Relaxed structures from a DFT study of a free-standing 0.81 nm diameter [10-10] nanowire of MoP (P-6m2); 20 atoms per repeat

They can include metastable forms, forms that only their symmetry keeps from distorting, and reference structures, such as a clean host or a free molecule. Many lattices were held, and may come from another functional.

A wire (10 Mo and 10 P atoms), relaxed in PBEsol:
20
Lattice="5.6048 0 0 0 18.5 0 0 -9.25 16.0215" pbc="T F F"
P 3.56 5.565 4.093
Mo 4.454 3.679 5.158
Mo 5.22 6.417 5.63
P 0.728 2.217 5.652
Mo 2.639 5.94 6.242
P 0.81 4.457 6.254
Mo 2.772 2.933 6.685
P 3.978 7.586 7.369
P 3.881 4.744 7.844
Mo 0.005 3.069 8.036
Mo 0.254 6.198 8.111
P 3.848 1.428 8.153
Mo 3.126 6.311 9.406
P 1.185 4.544 9.632
P 1.348 7.893 9.587
Mo 3.204 3.232 9.652
P 1.194 1.773 9.785
Mo 0.026 6.285 10.669
Mo 5.345 3.219 10.929
P 3.746 5.011 11.328

A wire (10 Mo and 10 P atoms), relaxed in PBEsol:
20
Lattice="5.6048 0 0 0 18.5 0 0 -9.25 16.0215" pbc="T F F"
P 3.56 5.178 4.442
Mo 5.038 3.37 5.033
Mo 5.227 6.401 5.606
P 0.952 1.824 6.075
Mo 3.029 3.194 6.339
Mo 2.571 6.166 6.296
P 0.879 4.576 6.386
P 4.098 7.694 7.346
P 3.888 4.862 7.791
P 3.748 1.5 7.865
Mo 5.603 3.063 7.987
Mo 0.266 6.245 8.158
Mo 3.107 3.24 9.418
Mo 3.022 6.39 9.351
P 1.056 4.421 9.73
P 1.316 7.956 9.751
P 1.094 1.878 9.86
Mo 5.544 6.256 10.612
Mo 5.023 3.206 10.894
P 3.568 5.078 11.274

A wire (10 Mo and 10 P atoms), relaxed in r2SCAN:
20
Lattice="5.6048 0 0 0 18.5 0 0 -9.25 16.0215" pbc="T F F"
P 3.609 5.567 4.072
Mo 4.489 3.66 5.115
P 0.76 2.212 5.605
Mo 5.275 6.451 5.609
Mo 2.665 5.944 6.21
P 0.809 4.459 6.257
Mo 2.792 2.916 6.647
P 3.992 7.622 7.311
P 3.849 4.733 7.86
Mo 0.006 3.057 8.037
P 3.839 1.419 8.149
Mo 0.222 6.206 8.125
Mo 3.12 6.315 9.426
P 1.35 7.916 9.618
Mo 3.181 3.215 9.668
P 1.143 4.531 9.664
P 1.161 1.747 9.824
Mo 0.018 6.304 10.689
Mo 5.313 3.196 10.968
P 3.732 5.03 11.361
